Relaxed crystal structures

LiTl2 (I4/mmm), relaxed in r2SCAN:
{"group": "I4/mmm", "cell": {"a": 3.533, "c": 11.613}, "sites": [["Li", "2a", 0, 0, 0], ["Tl", "4e", 0, 0, 0.3457]]}

AuTl2 (I4/mcm), relaxed in r2SCAN:
{"group": "I4/mcm", "cell": {"a": 7.369, "c": 5.657}, "sites": [["Au", "4a", 0, 0, 0.25], ["Tl", "8h", 0.1549, 0.6549, 0]]}

Tl2Sb (I4/mmm), relaxed in r2SCAN:
{"group": "I4/mmm", "cell": {"a": 3.403, "c": 16.04}, "sites": [["Sb", "2a", 0, 0, 0], ["Tl", "4e", 0, 0, 0.3447]]}

Tl2Sn (I4/mmm), relaxed in r2SCAN:
{"group": "I4/mmm", "cell": {"a": 3.352, "c": 15.823}, "sites": [["Sn", "2a", 0, 0, 0], ["Tl", "4e", 0, 0, 0.3392]]}

Tl2Sb (I4/mcm), relaxed in r2SCAN:
{"group": "I4/mcm", "cell": {"a": 7.787, "c": 6.361}, "sites": [["Sb", "4a", 0, 0, 0.25], ["Tl", "8h", 0.1502, 0.6502, 0]]}

Tl2Sb (Pnma), no spin, relaxed in r2SCAN:
{"group": "Pnma", "cell": {"a": 8.045, "b": 5.016, "c": 9.52}, "sites": [["Tl", "4c", 0.8587, 0.25, 0.0794], ["Tl", "4c", 0.9836, 0.25, 0.6772], ["Sb", "4c", 0.2573, 0.25, 0.1005]]}

Tl2Sb (Pnma), relaxed in r2SCAN:
{"group": "Pnma", "cell": {"a": 8.037, "b": 5.018, "c": 9.534}, "sites": [["Tl", "4c", 0.8586, 0.25, 0.0772], ["Tl", "4c", 0.9824, 0.25, 0.6759], ["Sb", "4c", 0.2586, 0.25, 0.1026]]}

Tl2Sb (P-62m), no spin, relaxed in r2SCAN:
{"group": "P-62m", "cell": {"a": 8.257, "c": 4.86}, "sites": [["Tl", "3f", 0.2582, 0, 0], ["Tl", "3g", 0.5885, 0, 0.5], ["Sb", "2c", "1/3", "2/3", 0], ["Sb", "1b", 0, 0, 0.5]]}

Tl2Sb (P-62m), relaxed in r2SCAN:
{"group": "P-62m", "cell": {"a": 8.259, "c": 4.858}, "sites": [["Tl", "3f", 0.2583, 0, 0], ["Tl", "3g", 0.5886, 0, 0.5], ["Sb", "2c", "1/3", "2/3", 0], ["Sb", "1b", 0, 0, 0.5]]}

Tl2As (P-62m), relaxed in PBEsol:
{"group": "P-62m", "cell": {"a": 7.792, "c": 4.542}, "sites": [["Tl", "3f", 0.2612, 0, 0], ["Tl", "3g", 0.59, 0, 0.5], ["As", "2c", "1/3", "2/3", 0], ["As", "1b", 0, 0, 0.5]]}

PtTl2 (I4/mcm), relaxed in r2SCAN:
{"group": "I4/mcm", "cell": {"a": 6.942, "c": 5.622}, "sites": [["Pt", "4a", 0, 0, 0.25], ["Tl", "8h", 0.1605, 0.6605, 0]]}

MgTl2 (I4/mmm), relaxed in r2SCAN:
{"group": "I4/mmm", "cell": {"a": 3.601, "c": 12.183}, "sites": [["Mg", "2a", 0, 0, 0], ["Tl", "4e", 0, 0, 0.343]]}

Tl2In (I4/mmm), relaxed in r2SCAN:
{"group": "I4/mmm", "cell": {"a": 3.385, "c": 15.11}, "sites": [["In", "2a", 0, 0, 0], ["Tl", "4e", 0, 0, 0.3408]]}

HgTl2 (I4/mmm), relaxed in r2SCAN:
{"group": "I4/mmm", "cell": {"a": 3.827, "c": 11.752}, "sites": [["Hg", "2a", 0, 0, 0], ["Tl", "4e", 0, 0, 0.3417]]}

Tl2Bi (P-62m), relaxed in r2SCAN:
{"group": "P-62m", "cell": {"a": 8.399, "c": 4.906}, "sites": [["Tl", "3f", 0.2575, 0, 0], ["Tl", "3g", 0.5867, 0, 0.5], ["Bi", "2c", "1/3", "2/3", 0], ["Bi", "1b", 0, 0, 0.5]]}
